Relaxed structures: Fm-3m Pt(100) on I4/mmm Mn3Ga(001)

2 cells of Pt(100) on 1 of Mn3Ga(001), with [010] along [100]; the film is strained by −3.4% and −3.4% in the plane and +4.8% along its normal. The learned potential PET-MAD placed the film on the substrate, for up to three pairs of terminations. DFT then relaxed up to 6 Å on each side of the interface, with the rest of the substrate held and the rest of the film rigid, and the same atoms of each slab alone.

The interface (4 Ga, 12 Mn and 12 Pt atoms), relaxed in r2SCAN+rVV10:
28
Lattice="3.8025 0 0 0 3.8025 0 0 0 38.4" pbc="T T F"
Mn 0 0 6.77
Ga 1.901 1.901 6.77
Mn 1.901 0 8.59
Mn 0 1.901 8.59
Ga 0 0 10.409
Mn 1.901 1.901 10.409
Mn 1.901 0 12.229
Mn 0 1.901 12.229
Mn 0 0 14.049
Ga 1.901 1.901 14.049
Mn 1.901 0.001 15.837
Mn 0 1.902 15.837
Ga 0.001 0.002 17.6
Mn 1.902 1.903 17.631
Mn 1.903 0.003 19.526
Mn 0.001 1.904 19.526
Pt 0.001 0.004 21.388
Pt 1.902 1.906 21.391
Pt 1.905 0.007 23.482
Pt 0.003 1.909 23.482
Pt 0.005 0.01 25.514
Pt 1.907 1.911 25.525
Pt 1.907 0.011 27.557
Pt 0.006 1.912 27.557
Pt 0.004 0.009 29.613
Pt 1.905 1.911 29.613
Pt 1.903 0.009 31.622
Pt 0.001 1.91 31.622

The slab of I4/mmm Mn3Ga(001) alone (4 Ga and 12 Mn atoms), relaxed in r2SCAN+rVV10:
16
Lattice="3.8025 0 0 0 3.8025 0 0 0 25.92" pbc="T T F"
Mn 0 0 6.591
Ga 1.901 1.901 6.591
Mn 1.901 0 8.411
Mn 0 1.901 8.411
Ga 0 0 10.23
Mn 1.901 1.901 10.23
Mn 1.901 0 12.05
Mn 0 1.901 12.05
Mn 0 0 13.87
Ga 1.901 1.901 13.87
Mn 1.901 0 15.663
Mn 0 1.901 15.663
Ga 0 0 17.396
Mn 1.901 1.901 17.494
Mn 1.901 0 19.348
Mn 0 1.901 19.348

The strained slab of Fm-3m Pt(100) alone (12 Pt atoms), relaxed in r2SCAN+rVV10:
12
Lattice="3.8025 0 0 0 3.8025 0 0 0 24" pbc="T T F"
Pt 0.004 0.012 6.925
Pt 1.905 1.913 6.925
Pt 1.907 0.013 8.934
Pt 0.005 1.915 8.934
Pt 0.009 0.017 10.979
Pt 1.91 1.918 10.979
Pt 1.913 0.019 13.02
Pt 0.011 1.92 13.02
Pt 0.009 0.018 15.076
Pt 1.91 1.919 15.076
Pt 1.908 0.017 17.085
Pt 0.007 1.918 17.085
